Relaxed point defects in MgSiN2 (Pna21)

Each is one defect in a periodic cell, named by the atoms that it adds and removes. Nearby atoms may have rearranged, and its site needn't be the most stable one. Unless it was free, the lattice is the bulk crystal's, which may come from another functional.

N in place of one Si atom (Mg16N33Si15, charge -3), loosely relaxed in r2SCAN+rVV10:
64
Lattice="-5.2636 -6.4473 4.9766 5.2636 -6.4473 4.9766 -5.2636 6.4473 4.9766" pbc="T T T"
N -0.491 -0.165 0.465
N 0.552 -2.312 2.032
N -2.189 -1.013 2.184
Si -0.423 -0.876 2.381
N -2.862 -2.627 4.248
N -0.27 -0.607 4.162
N 2.035 -5.399 4.497
N -0.46 -4.125 4.586
N -3.21 1.007 4.566
N -2.852 -5.484 4.652
Mg -4.776 -2.39 4.904
Mg 0.425 -2.346 4.947
Mg -2.167 -0.787 4.882
Si 0.374 -5.602 4.977
Si -2.176 -4.035 5.007
Si 2.969 -3.948 4.953
Si -4.899 0.825 4.988
Si -2.216 2.407 4.97
Mg -4.793 3.988 4.951
N -5.033 -5.946 6.6
N 0.248 -5.842 6.708
N -2.306 -3.753 6.741
N 2.778 -3.847 6.705
N -5.017 0.631 6.715
N -2.341 2.607 6.709
Mg -5.693 -4.057 6.914
N 0.546 -8.701 7.021
N -2.052 -7.491 7.012
Mg -3.093 -5.655 6.998
N -4.642 -2.184 7.016
N 0.583 -2.171 7.024
N -7.309 -1.005 7.023
N -2.026 -0.935 7.065
Mg 2.178 -5.644 7.448
Mg -0.406 -3.987 7.401
Mg -3.078 0.819 7.408
Si -3.028 -8.873 7.476
Si 2.22 -8.899 7.503
Si -0.382 -7.275 7.462
Si -2.961 -2.366 7.499
Si -5.623 -0.808 7.475
Si -0.316 -0.74 7.524
Mg -5.751 2.411 7.468
N -3.005 -8.984 9.194
N -0.25 -7.035 9.189
N -8.13 -2.641 9.197
N -2.864 -2.567 9.235
N 0.121 -0.674 9.175
N -5.467 -0.62 9.198
N -3.209 -5.419 9.393
N -5.839 -4.235 9.404
N -0.574 -4.221 9.51
N -0.672 -10.368 9.582
Mg -2.21 -7.209 9.857
Si -4.887 -5.626 9.875
Si -2.277 -4.046 9.945
Mg -4.832 -2.479 9.867
Mg -7.444 -0.835 9.876
Mg -2.274 -0.727 9.998
N -4.993 -5.792 11.629
N -2.41 -3.876 11.691
Si -3.006 -8.857 12.455
Mg -3.164 -5.675 12.634
Mg -5.708 -4.047 12.564

N in place of one Si atom (Mg16N33Si15, charge -5), relaxed in r2SCAN+rVV10:
64
Lattice="-5.2636 -6.4473 4.9766 5.2636 -6.4473 4.9766 -5.2636 6.4473 4.9766" pbc="T T T"
N 0.51 -2.236 2.042
N -2.06 -0.983 2.074
Si -0.36 -0.758 2.554
N -2.64 -2.622 4.195
N 2.037 -2.501 4.238
N -0.307 -0.611 4.315
N 2.084 -5.46 4.507
N -0.432 -4.25 4.505
N -3.187 0.995 4.516
Mg -4.637 -2.321 4.762
N -2.686 -5.656 4.887
Si 0.399 -5.694 4.949
Si 2.758 -3.888 4.929
Mg 0.233 -2.41 4.934
Mg -2.177 -0.767 4.905
Si -2.129 -4.117 4.993
Si -4.871 0.818 4.98
Si -2.233 2.392 5.016
Mg -4.809 3.991 4.97
Mg -5.577 -4.078 6.497
N 0.279 -5.882 6.682
N 2.824 -3.904 6.662
N -2.24 -3.794 6.719
N -4.976 0.575 6.697
N -2.484 2.577 6.727
N -5.025 -5.832 6.935
N 0.603 -2.312 6.945
N -4.622 -2.242 6.911
N -2.096 -1.023 6.942
N 0.655 -8.654 7.034
N -2.007 -7.576 7.041
Mg -3.088 -5.7 7.023
N -7.232 -1.156 6.991
Mg 2.252 -5.674 7.397
Mg -0.381 -4.064 7.431
Si -2.977 -2.441 7.441
Si -5.604 -0.889 7.419
Si -0.399 -0.939 7.419
Mg -3.048 0.749 7.423
Mg -5.759 2.362 7.415
Si -3.082 -8.881 7.504
Si 2.347 -8.893 7.456
Si -0.35 -7.302 7.471
N -0.327 -0.904 9.084
N -0.223 -7.011 9.173
N -8.152 -2.674 9.181
N -2.864 -2.63 9.165
N -5.378 -0.717 9.154
N -1.027 -9.886 9.27
N 0.247 -10.637 9.459
N -3.179 -5.477 9.486
N -0.54 -4.244 9.508
N -5.808 -4.214 9.748
Mg -2.196 -7.279 9.918
Si -2.258 -4.079 9.946
Mg -4.726 -2.514 9.896
Mg -7.275 -0.971 9.879
Mg -2.07 -0.78 9.939
Si -4.85 -5.658 10.023
N -2.32 -3.789 11.619
N -5.03 -5.909 11.759
Si -2.976 -8.907 12.415
Mg -5.67 -3.997 12.381
Mg -4.333 -5.853 13.915

N in place of one Si atom (Mg16N33Si15, charge -7), loosely relaxed in r2SCAN+rVV10:
64
Lattice="-5.2636 -6.4473 4.9766 5.2636 -6.4473 4.9766 -5.2636 6.4473 4.9766" pbc="T T T"
N -2.075 -0.956 2.043
N 0.499 -2.1 2.054
Si -0.463 -0.812 2.743
N -2.79 -2.673 4.139
N 2.077 -2.586 4.26
N -0.488 -0.842 4.489
N 2.075 -5.45 4.55
N -3.193 1.047 4.563
N -0.446 -4.265 4.815
Mg -4.696 -2.564 4.782
Si -2.393 -4.313 4.934
Si 2.884 -3.948 4.934
Si 0.4 -5.729 5.008
Si -4.878 0.81 4.979
Si -2.291 2.514 5.037
Mg -4.904 3.91 4.999
Mg 0.303 -2.488 5.08
Mg -2.351 -0.864 5.057
N -3.819 -4.986 5.597
Mg -5.481 -4.293 6.449
N 0.357 -5.953 6.745
N 2.854 -3.89 6.694
N -5.03 0.623 6.685
N -2.126 -3.689 6.804
N -2.552 2.666 6.754
N -4.617 -2.231 6.886
N 0.588 -8.706 7.02
N 0.645 -2.223 7.032
N -2.106 -0.91 7.1
N -2.062 -7.437 7.318
Mg -0.296 -4.059 7.287
Si 2.296 -8.864 7.422
Mg -3.153 -5.523 7.378
Si -5.617 -0.866 7.435
Si -3.125 -8.806 7.536
Si -0.345 -7.312 7.503
Mg 2.287 -5.647 7.463
Si -2.967 -2.403 7.458
Si -0.351 -0.823 7.5
Mg -3.148 0.832 7.474
Mg -6.062 2.105 7.749
N -5.168 -5.674 7.818
N -7.554 0.976 8.603
N -5.276 -0.689 9.11
N -0.106 -7.105 9.219
N -8.21 -2.56 9.201
N -2.932 -2.602 9.182
N -0.244 -0.825 9.185
N -0.824 -10.336 9.365
N -0.562 -4.293 9.403
Mg -8.856 -0.173 9.55
N -3.16 -5.495 9.616
Mg -2.116 -7.364 9.695
Si -5.034 -5.671 9.695
N -5.889 -4.14 9.846
Mg -2.104 -0.758 9.849
Si -2.242 -4.018 9.854
Mg -4.844 -2.454 9.888
N -2.289 -3.696 11.512
N -5.038 -5.882 11.628
N -1.961 -7.603 11.791
Mg -3.039 -5.708 11.838
Mg -5.758 -4.083 12.318
Si -2.946 -8.88 12.43

N in place of one Si atom (Mg16N33Si15, charge -2, atomic moments summing to 0.7 μB), loosely relaxed in r2SCAN+rVV10:
64
Lattice="-5.2636 -6.4473 4.9766 5.2636 -6.4473 4.9766 -5.2636 6.4473 4.9766" pbc="T T T"
N 0.545 -2.286 2.037
N -2.104 -1.054 2.068
Si -0.421 -0.904 2.511
N -2.84 -2.606 4.221
N -0.27 -0.609 4.219
N 2.046 -5.398 4.502
N -3.197 0.992 4.544
N -2.883 -5.492 4.638
N -0.463 -4.135 4.582
Mg -4.757 -2.395 4.911
Mg -2.178 -0.789 4.949
Mg -4.77 3.956 4.94
Si 0.387 -5.608 4.974
Si -2.18 -4.037 4.982
Si 2.971 -3.948 4.955
Mg 0.43 -2.37 5.006
Si -4.891 0.811 4.977
Si -2.221 2.398 4.973
N 4.734 -6.16 5.271
N -5.122 -6.009 6.554
N 0.257 -5.847 6.702
N -2.326 -3.769 6.72
N 2.787 -3.849 6.708
N -5.007 0.619 6.705
N -2.354 2.605 6.708
Mg -3.123 -5.677 6.887
N 0.57 -8.687 7.004
N -2.053 -7.491 7.006
Mg -5.701 -4.054 7.043
N -4.65 -2.202 7.02
N -7.311 -1.01 7.023
N 0.562 -2.177 7.111
N -2.039 -0.946 7.086
Mg 2.196 -5.676 7.411
Mg -0.43 -4.023 7.414
Mg -3.086 0.823 7.42
Si -3.025 -8.871 7.477
Si 2.243 -8.906 7.472
Si -0.377 -7.275 7.457
Si -2.973 -2.392 7.499
Si -5.619 -0.812 7.468
Mg -5.733 2.404 7.459
Si -0.346 -0.743 7.551
N -3.012 -8.985 9.199
N -0.24 -7.048 9.183
N -8.119 -2.634 9.205
N -2.865 -2.595 9.225
N -5.455 -0.62 9.189
N -0.058 -0.664 9.289
N -3.217 -5.439 9.43
N -5.832 -4.244 9.424
N -0.57 -4.235 9.511
N -0.668 -10.351 9.551
Mg -2.194 -7.216 9.849
Si -4.876 -5.619 9.929
Si -2.273 -4.063 9.946
Mg -4.818 -2.471 9.865
Mg -7.402 -0.834 9.861
Mg -2.229 -0.743 9.919
N -4.999 -5.798 11.689
N -2.394 -3.89 11.689
Si -2.998 -8.861 12.466
Mg -5.704 -4.015 12.534
Mg -3.118 -5.664 12.594

N in place of one Si atom (Mg16N33Si15, charge -4, atomic moments summing to 0.7 μB), loosely relaxed in r2SCAN+rVV10:
64
Lattice="-5.2636 -6.4473 4.9766 5.2636 -6.4473 4.9766 -5.2636 6.4473 4.9766" pbc="T T T"
N 0.512 -2.253 2.052
N -2.074 -1.018 2.079
Si -0.379 -0.792 2.549
N -2.792 -2.667 4.199
N -0.312 -0.638 4.309
N -0.425 -4.197 4.508
N -3.204 0.977 4.465
N 2.071 -5.458 4.556
N -4.992 -4.36 4.804
N -2.637 -5.646 4.886
Si 2.854 -3.935 4.944
Mg -4.74 -2.41 4.927
Mg 0.357 -2.409 4.897
Mg -2.217 -0.808 4.875
Si -2.28 2.388 4.944
Si 0.375 -5.663 4.973
Si -2.118 -4.093 5.006
Si -4.877 0.795 4.971
Mg -4.823 4.025 4.951
N 0.257 -5.866 6.709
N 2.885 -3.861 6.672
N -2.256 -3.767 6.724
N -4.963 0.584 6.695
N -2.493 2.583 6.658
N -5.057 -5.855 6.92
N 0.608 -2.278 6.909
N -2.093 -0.992 6.933
N 0.615 -8.675 6.995
N -2.012 -7.572 7.029
Mg -3.106 -5.695 6.959
N -4.636 -2.224 7.019
N -7.245 -1.105 6.994
Mg -5.618 -4.052 7.17
Mg 2.239 -5.677 7.34
Si 2.298 -8.913 7.45
Mg -0.394 -4.035 7.434
Si -0.397 -0.9 7.391
Mg -5.774 2.356 7.403
Si -3.072 -8.879 7.468
Si -0.36 -7.303 7.474
Si -2.957 -2.407 7.464
Si -5.613 -0.842 7.451
Mg -3.044 0.772 7.451
N -0.254 -0.814 9.048
N -0.903 -10.294 9.183
N -3.069 -8.983 9.189
N -0.241 -7.076 9.199
N -8.176 -2.658 9.152
N -2.817 -2.591 9.186
N -5.397 -0.675 9.173
N -3.202 -5.441 9.44
N -0.547 -4.256 9.512
N -5.834 -4.199 9.57
Mg -2.227 -7.206 9.924
Si -2.261 -4.067 9.949
Mg -4.705 -2.463 9.859
Mg -7.285 -0.978 9.888
Mg -2.004 -0.734 9.936
Si -4.862 -5.65 9.955
N -2.361 -3.827 11.636
N -5.037 -5.851 11.697
Mg -5.76 -3.98 12.182
Si -2.987 -8.869 12.397
Mg -4.155 -5.801 13.69

N in place of one Si atom (Mg16N33Si15, charge -6, atomic moments summing to 0.7 μB), loosely relaxed in r2SCAN+rVV10:
64
Lattice="-5.2636 -6.4473 4.9766 5.2636 -6.4473 4.9766 -5.2636 6.4473 4.9766" pbc="T T T"
N -2.073 -0.954 2.028
N 0.49 -2.14 2.052
Si -0.454 -0.819 2.718
N -2.789 -2.644 4.147
N 2.067 -5.449 4.539
N -0.476 -0.829 4.462
N -3.21 1.035 4.562
N -0.445 -4.238 4.794
Mg -4.712 -2.54 4.757
Si -2.335 -4.236 4.945
Si 2.891 -3.955 4.929
Si 0.396 -5.72 4.997
Si -4.9 0.807 4.971
Si -2.289 2.497 5.034
Mg -4.922 3.895 4.987
Mg 0.337 -2.464 5.073
Mg -2.325 -0.847 5.067
N -3.783 -4.94 5.566
Mg -5.509 -4.259 6.467
N 0.333 -5.939 6.732
N 2.847 -3.888 6.694
N -5.052 0.621 6.683
N -2.179 -3.731 6.784
N -7.242 -1.145 6.849
N -2.532 2.65 6.753
N -4.621 -2.232 6.879
N 0.578 -8.702 7.024
N 0.631 -2.228 7.041
N -2.089 -0.931 7.121
N -2.088 -7.435 7.22
Mg -0.316 -4.055 7.292
Si 2.29 -8.851 7.421
Mg -3.121 -5.565 7.414
Si -5.62 -0.874 7.431
Si -3.122 -8.822 7.518
Si -0.368 -7.305 7.479
Mg 2.265 -5.653 7.454
Si -2.979 -2.405 7.464
Si -0.326 -0.808 7.525
Mg -3.151 0.822 7.462
Mg -6.04 2.148 7.726
N -5.11 -5.693 7.761
N -7.625 0.998 8.683
N -5.315 -0.676 9.107
N -3.151 -9.024 9.223
N -0.157 -7.098 9.2
N -8.214 -2.564 9.216
N -2.931 -2.607 9.182
N -0.181 -0.788 9.214
N -0.804 -10.369 9.386
N -0.581 -4.291 9.399
N -3.161 -5.501 9.618
Mg -2.133 -7.353 9.74
Si -5.022 -5.67 9.683
Mg -8.702 -0.327 9.687
N -5.893 -4.149 9.788
Mg -2.072 -0.741 9.839
Si -2.255 -4.024 9.87
Mg -4.856 -2.449 9.886
N -2.313 -3.712 11.532
N -5.043 -5.88 11.618
Mg -3.06 -5.707 11.883
Mg -5.754 -4.093 12.334
Si -2.959 -8.887 12.442

Mg in place of one N atom (Mg17N31Si16, charge +1), loosely relaxed in r2SCAN+rVV10:
64
Lattice="-5.2636 -6.4473 4.9766 5.2636 -6.4473 4.9766 -5.2636 6.4473 4.9766" pbc="T T T"
N 0.576 -2.203 2.031
N -2.046 -1.004 2.127
Si -0.335 -0.789 2.484
N -0.131 -0.616 4.193
N -2.949 -2.561 4.365
N -0.576 -4.231 4.505
N -3.191 0.97 4.529
N 2.031 -5.459 4.574
N -3.252 -5.393 4.588
Mg -1.997 -0.731 4.807
Mg 0.463 -2.461 4.933
Mg -4.841 4.02 4.939
Si -4.93 -5.644 4.985
Si 0.342 -5.648 4.991
Si 2.97 -4.036 4.986
Si -4.882 0.829 4.99
Si -2.285 2.422 4.966
Si -2.234 -4.052 5.061
Mg -4.087 -1.366 6.091
N 0.335 -5.865 6.722
N -5.06 -5.776 6.712
N 2.899 -3.777 6.706
N -4.966 0.5 6.717
N -2.461 2.596 6.692
N -2.133 -4.011 6.786
N -2.051 -7.448 7.03
N 0.506 -2.27 7.024
N -2.133 -1.082 7.003
N 0.561 -8.719 7.124
Mg -3.101 -5.672 7.444
Mg 2.267 -5.623 7.389
Mg -5.609 -3.773 7.368
Mg -5.654 2.389 7.406
Si -3.013 -8.851 7.47
Si 2.301 -8.861 7.541
Si -0.377 -7.226 7.46
Mg -0.307 -4.087 7.492
Si -5.932 -0.852 7.52
Si -0.423 -0.858 7.464
Mg -3.052 0.793 7.502
Si -2.899 -2.709 7.615
Mg 0.237 -9.075 9.2
N -2.866 -9.045 9.194
N -0.231 -7.083 9.233
N -8.194 -2.621 9.197
N -5.598 -0.623 9.236
N -0.26 -0.635 9.192
N -0.667 -10.778 9.403
N -2.779 -2.611 9.351
N -5.827 -4.191 9.543
N -3.177 -5.42 9.56
N -0.548 -4.235 9.598
Si -4.862 -5.622 9.949
Mg -4.781 -2.401 9.908
Mg -7.534 -0.783 9.906
Mg -2.206 -7.236 9.98
Mg -2.165 -0.775 9.952
Si -2.226 -4.055 10.077
N -5.097 -5.876 11.652
N -2.358 -3.859 11.803
N -2.351 -7.298 12.09
Mg -5.814 -4.101 12.182
Si -3.08 -8.834 12.456
Mg -3.234 -5.573 12.476

Mg in place of one N atom (Mg17N31Si16, charge +3), loosely relaxed in r2SCAN+rVV10:
64
Lattice="-5.2636 -6.4473 4.9766 5.2636 -6.4473 4.9766 -5.2636 6.4473 4.9766" pbc="T T T"
N 0.617 -2.237 2.036
N -2.01 -0.892 2.03
Si -0.278 -0.859 2.438
Mg -1.326 1.141 3.175
N -2.827 -2.528 4.191
N -0.269 -0.497 4.176
N -3.118 1.078 4.42
N -3.171 -5.402 4.529
N -0.576 -4.151 4.469
N 2.064 -5.404 4.643
Si 0.319 -5.563 4.918
Si -2.254 -3.972 4.939
Mg 0.446 -2.369 4.912
Si -4.83 0.886 4.92
Mg -4.773 4.062 4.9
Si -4.841 -5.609 4.98
Si 3.032 -3.986 5.025
Mg -2.195 -0.768 4.987
Si -2.245 2.516 5.063
N 0.036 -5.747 6.621
N -5.008 -5.761 6.737
N -2.459 -3.763 6.678
N -4.915 0.634 6.655
N 3.03 -3.869 6.797
Mg -5.347 -3.603 6.834
N -2.352 2.607 6.773
N -2.092 -7.447 7.027
N 0.632 -2.212 7.033
N -7.242 -1.033 6.988
N -2.012 -0.933 7.05
N 0.594 -8.589 7.074
Mg 1.913 -5.679 7.085
Si 2.33 -8.787 7.442
Si -0.438 -7.185 7.432
Mg -3.047 -5.622 7.42
Mg -0.496 -3.929 7.418
Si -5.588 -0.738 7.439
Mg -5.681 2.453 7.352
Si -2.977 -8.857 7.512
Si -2.928 -2.328 7.497
Si -0.292 -0.785 7.49
Mg -3.047 0.828 7.492
N -0.25 -6.945 9.141
N -5.474 -0.584 9.149
N -2.866 -9.024 9.245
N -2.88 -2.56 9.198
N -8.102 -2.539 9.24
N -0.22 -0.568 9.213
Mg 0.471 -8.776 9.382
N -3.142 -5.41 9.514
N -0.53 -4.151 9.511
N -0.506 -10.582 9.582
N -5.786 -4.166 9.592
Mg -2.143 -7.199 9.893
Mg -4.795 -2.378 9.928
Mg -2.139 -0.757 9.872
Mg -7.416 -0.735 9.912
Si -4.789 -5.592 10.01
Si -2.221 -3.993 9.954
N -4.92 -5.827 11.709
N -2.353 -3.776 11.67
Mg -5.66 -4.024 12.333
Mg -2.994 -5.624 12.39
Si -2.939 -8.862 12.488

Mg in place of one N atom (Mg17N31Si16, charge +5), loosely relaxed in r2SCAN+rVV10:
64
Lattice="-5.2636 -6.4473 4.9766 5.2636 -6.4473 4.9766 -5.2636 6.4473 4.9766" pbc="T T T"
N 0.6 -2.261 2.003
N -2.03 -0.99 2.204
Si -0.268 -0.851 2.459
N -0.011 -0.649 4.163
N -2.992 -2.526 4.363
N -3.233 -5.419 4.538
Mg -1.906 -0.7 4.516
N 2.005 -5.482 4.632
N -0.622 -4.223 4.579
N -3.235 0.933 4.557
Mg 0.5 -2.471 4.949
Si -4.951 0.887 4.923
Mg -4.807 4.007 4.918
Si -4.914 -5.68 4.953
Si 0.334 -5.622 5.047
Si 2.978 -4.068 5.001
Si -2.312 -4.025 5.011
Si -2.296 2.39 5
Mg -3.854 -1.085 5.777
N -4.992 -5.866 6.669
N 2.911 -3.83 6.728
N -4.952 0.518 6.713
N -2.428 2.571 6.708
N 0.228 -5.86 6.756
N -2.433 -3.86 6.777
N 0.536 -2.272 7.034
N -7.411 -0.984 7.012
N -2.126 -1.01 6.973
N 0.539 -8.713 7.123
N -2.073 -7.458 7.09
Mg 2.148 -5.648 7.385
Mg -0.387 -4.075 7.402
Si -3.004 -8.894 7.487
Si 2.266 -8.847 7.536
Si -0.411 -7.251 7.497
Mg -3.107 -5.692 7.48
Mg -5.815 -4.25 7.494
Si -0.34 -0.831 7.467
Mg -5.672 2.49 7.452
Si -5.983 -0.44 7.645
Mg -3.024 0.845 7.577
Si -2.547 -2.49 7.698
N -2.857 -9.097 9.206
Mg 0.193 -9.104 9.194
N -8.153 -2.634 9.208
N -0.282 -0.668 9.183
N -0.232 -7.102 9.284
N -2.905 -2.56 9.317
N -5.6 -0.624 9.251
N -0.665 -10.818 9.422
N -0.605 -4.187 9.53
N -3.164 -5.401 9.566
N -5.839 -4.259 9.551
Mg -2.243 -7.256 9.875
Si -4.826 -5.658 9.958
Mg -4.882 -2.433 9.984
Mg -7.568 -0.811 10.007
Mg -2.155 -0.745 10.049
Si -2.264 -4.035 10.065
N -5.027 -5.891 11.656
N -2.357 -3.823 11.783
Mg -5.793 -4.142 12.214
Mg -3.189 -5.594 12.416
Si -3.04 -8.897 12.48

Mg in place of one N atom (Mg17N31Si16, charge -1), relaxed in r2SCAN+rVV10:
64
Lattice="-5.2636 -6.4473 4.9766 5.2636 -6.4473 4.9766 -5.2636 6.4473 4.9766" pbc="T T T"
N 0.575 -2.184 2.031
N -2.037 -0.974 2.053
Si -0.344 -0.757 2.454
N -0.149 -0.583 4.166
N -2.844 -2.52 4.271
N -0.568 -4.167 4.524
N -3.164 0.975 4.527
N 1.999 -5.438 4.562
N -3.257 -5.335 4.571
Si -4.94 -5.602 4.948
Si 2.979 -4.026 4.945
Mg 0.468 -2.417 4.92
Mg -2.004 -0.725 4.857
Si 0.324 -5.582 5.031
Si -4.856 0.799 4.988
Si -2.271 2.428 4.959
Mg -4.842 4.012 4.952
Si -2.243 -3.984 5.055
Mg -4.186 -1.45 6.125
N 0.348 -5.817 6.75
N -5.056 -5.748 6.679
N 2.906 -3.778 6.674
N -4.956 0.45 6.722
N -2.478 2.615 6.681
N -2.131 -3.966 6.792
N -2.051 -7.428 7.014
N 0.53 -2.265 7.015
N -2.102 -1.064 7.015
N 0.586 -8.699 7.084
Mg -5.523 -3.571 7.185
Si -0.354 -7.215 7.442
Mg -3.098 -5.641 7.434
Mg 2.289 -5.605 7.387
Mg -5.639 2.372 7.419
Si -3.007 -8.827 7.461
Si 2.325 -8.838 7.501
Mg -0.309 -4.065 7.516
Si -0.391 -0.85 7.462
Mg -3.041 0.791 7.495
Si -2.931 -2.675 7.649
Si -5.897 -0.939 7.653
N -0.751 -10.877 9.206
N -2.875 -9.023 9.182
N -0.218 -7.041 9.166
N -8.2 -2.626 9.192
N -0.202 -0.647 9.187
Mg 0.257 -9.151 9.288
N -2.687 -2.597 9.38
N -5.674 -0.515 9.35
N -3.147 -5.426 9.553
N -5.815 -4.189 9.591
N -0.513 -4.243 9.621
Mg -4.776 -2.355 9.752
Si -4.842 -5.613 9.937
Mg -7.588 -0.753 9.91
Mg -2.138 -0.733 9.913
Mg -2.098 -7.272 10.028
Si -2.193 -4.058 10.081
N -5.052 -5.882 11.639
N -2.33 -3.86 11.795
N -2.321 -7.296 12.125
Mg -5.792 -4.071 12.093
Si -3.048 -8.836 12.448
Mg -3.202 -5.566 12.469

Mg in place of one N atom (Mg17N31Si16, charge -3), loosely relaxed in r2SCAN+rVV10:
64
Lattice="-5.2636 -6.4473 4.9766 5.2636 -6.4473 4.9766 -5.2636 6.4473 4.9766" pbc="T T T"
N 0.562 -2.232 1.999
N -2.061 -0.979 2.113
Si -0.332 -0.812 2.435
N -0.024 -0.602 4.134
N -2.88 -2.492 4.301
N -3.245 1.015 4.422
N -0.581 -4.174 4.503
N 2.001 -5.448 4.587
N -3.258 -5.342 4.585
Mg -1.932 -0.575 4.618
Si -4.954 -5.621 4.923
Mg -4.853 4.037 4.895
Si 0.293 -5.616 5
Si 2.963 -4.029 4.965
Mg 0.445 -2.429 4.961
Si -4.896 0.797 4.969
Si -2.316 2.386 4.998
Si -2.253 -3.963 5.08
Mg -3.644 -1.228 6.21
N -5.107 -5.847 6.621
N 0.252 -5.805 6.727
N 2.842 -3.819 6.683
N -1.84 -0.54 6.67
N -4.892 0.476 6.682
N -2.458 2.639 6.712
N -2.187 -3.888 6.776
N -2.102 -7.417 7.003
N 0.558 -2.215 7.027
N 0.556 -8.687 7.063
N -7.458 -0.92 7.15
Mg 2.172 -5.626 7.31
Si -0.406 -7.225 7.437
Mg -3.167 -5.572 7.417
Mg -5.701 -3.89 7.415
Si -0.332 -0.717 7.374
Mg -5.609 2.345 7.386
Si 2.269 -8.853 7.524
Si -3.025 -8.822 7.463
Mg -0.394 -3.994 7.508
Mg -3.015 0.861 7.525
Si -5.696 -1.244 7.578
Si -3.496 -2.956 7.702
N -0.288 -7.031 9.144
N -0.255 -0.623 9.138
N -2.895 -9.032 9.191
N -8.193 -2.635 9.218
N -0.72 -10.8 9.284
N -5.636 -0.558 9.299
N -2.83 -2.645 9.391
Mg 0.227 -9.038 9.639
N -3.089 -5.444 9.55
N -0.531 -4.214 9.608
N -5.902 -4.344 9.683
Mg -4.879 -2.429 9.806
Mg -2.204 -0.813 9.838
Mg -7.537 -0.761 9.877
Mg -2.129 -7.256 10.047
Si -4.765 -5.633 9.989
Si -2.208 -4.041 10.08
N -4.744 -5.804 11.7
N -2.29 -3.832 11.813
Mg -5.745 -4.1 12.168
Si -3.022 -8.833 12.465
Mg -2.972 -5.592 12.517

Mg in place of one N atom (Mg17N31Si16, charge +2, atomic moments summing to 0.5 μB), loosely relaxed in r2SCAN+rVV10:
64
Lattice="-5.2636 -6.4473 4.9766 5.2636 -6.4473 4.9766 -5.2636 6.4473 4.9766" pbc="T T T"
N 0.607 -2.227 2.044
N -2.008 -0.894 2.036
Si -0.28 -0.843 2.448
Mg -1.321 1.173 3.161
N -2.835 -2.529 4.214
N -0.266 -0.495 4.185
N -0.561 -4.166 4.434
N -3.11 1.063 4.411
N -3.172 -5.384 4.56
N 2.077 -5.405 4.634
Si 0.322 -5.593 4.875
Mg 0.444 -2.382 4.913
Si -4.824 0.868 4.913
Mg -4.784 4.066 4.91
Si -4.841 -5.588 4.991
Si -2.225 -3.973 4.961
Si 3.038 -3.976 5.02
Mg -2.183 -0.772 5.011
Si -2.255 2.509 5.064
N 0.053 -5.776 6.581
N -4.93 0.6 6.629
N -5.012 -5.738 6.747
N -2.339 -3.803 6.692
N 3.011 -3.845 6.79
N -2.383 2.591 6.775
Mg -5.33 -3.501 6.875
N -2.091 -7.463 6.984
Mg 1.924 -5.687 7.046
N 0.601 -2.225 7.034
N 0.6 -8.6 7.061
N -2 -0.95 7.071
N -7.403 -0.927 7.057
Si -5.661 -0.82 7.339
Mg -5.667 2.426 7.333
Si -0.439 -7.2 7.404
Mg -3.029 -5.621 7.407
Mg -0.454 -3.963 7.435
Si -2.983 -8.854 7.503
Si 2.324 -8.792 7.459
Si -2.907 -2.386 7.523
Si -0.299 -0.782 7.491
Mg -3.074 0.782 7.486
N -0.273 -6.928 9.101
N -5.461 -0.607 9.084
N -2.861 -9.008 9.24
N -8.124 -2.557 9.238
N -2.794 -2.562 9.248
N -0.193 -0.559 9.218
Mg 0.452 -8.74 9.479
N -3.144 -5.397 9.515
N -0.507 -4.159 9.53
N -0.511 -10.583 9.566
N -5.791 -4.153 9.598
Mg -7.408 -0.74 9.847
Mg -2.151 -7.185 9.938
Mg -4.751 -2.375 9.886
Mg -2.112 -0.752 9.866
Si -4.793 -5.581 10.013
Si -2.196 -3.998 9.981
N -4.948 -5.808 11.71
N -2.343 -3.782 11.698
Mg -5.684 -4.006 12.339
Mg -3.046 -5.578 12.431
Si -2.976 -8.835 12.487

Mg in place of one N atom (Mg17N31Si16, charge +4, atomic moments summing to 0.4 μB), loosely relaxed in r2SCAN+rVV10:
64
Lattice="-5.2636 -6.4473 4.9766 5.2636 -6.4473 4.9766 -5.2636 6.4473 4.9766" pbc="T T T"
N 0.62 -2.231 2.033
N -2.007 -0.89 2.037
Si -0.273 -0.858 2.444
Mg -1.337 1.128 3.182
N -2.831 -2.533 4.194
N -0.268 -0.499 4.18
N -3.123 1.076 4.42
N -3.169 -5.405 4.53
N -0.575 -4.153 4.466
N 2.065 -5.411 4.644
Si 0.329 -5.553 4.925
Si -2.252 -3.977 4.923
Mg 0.449 -2.365 4.909
Si -4.829 0.883 4.904
Mg -4.771 4.061 4.905
Si -4.839 -5.613 4.978
Si 3.031 -3.986 5.025
Mg -2.195 -0.772 4.976
Si -2.247 2.516 5.057
N 0.037 -5.759 6.618
N -5.005 -5.766 6.734
N -2.46 -3.777 6.678
N -4.913 0.642 6.651
N 3.031 -3.869 6.798
Mg -5.345 -3.662 6.828
N -2.358 2.601 6.767
N -2.092 -7.453 7.036
N 0.628 -2.218 7.031
N -7.279 -1.018 6.97
N -1.995 -0.928 7.042
N 0.596 -8.593 7.073
Mg 1.916 -5.691 7.077
Si 2.333 -8.782 7.443
Si -0.44 -7.191 7.433
Mg -3.051 -5.641 7.43
Mg -0.453 -3.956 7.417
Mg -5.676 2.485 7.353
Si -2.978 -8.865 7.511
Si -2.751 -2.358 7.54
Si -0.27 -0.777 7.488
Si -5.726 -0.579 7.478
Mg -3.04 0.825 7.497
N -0.25 -6.953 9.143
N -2.867 -9.03 9.243
N -2.874 -2.555 9.21
N -8.103 -2.535 9.236
N -5.49 -0.581 9.151
N -0.214 -0.57 9.209
Mg 0.462 -8.793 9.336
N -3.145 -5.405 9.514
N -0.53 -4.153 9.509
N -0.504 -10.585 9.587
N -5.786 -4.158 9.576
Mg -2.154 -7.202 9.866
Mg -4.803 -2.379 9.935
Mg -7.439 -0.74 9.941
Mg -2.123 -0.744 9.893
Si -4.794 -5.588 10.001
Si -2.215 -4.009 9.965
N -4.929 -5.817 11.701
N -2.346 -3.771 11.673
Mg -5.675 -4.025 12.324
Mg -3.035 -5.591 12.391
Si -2.95 -8.874 12.49
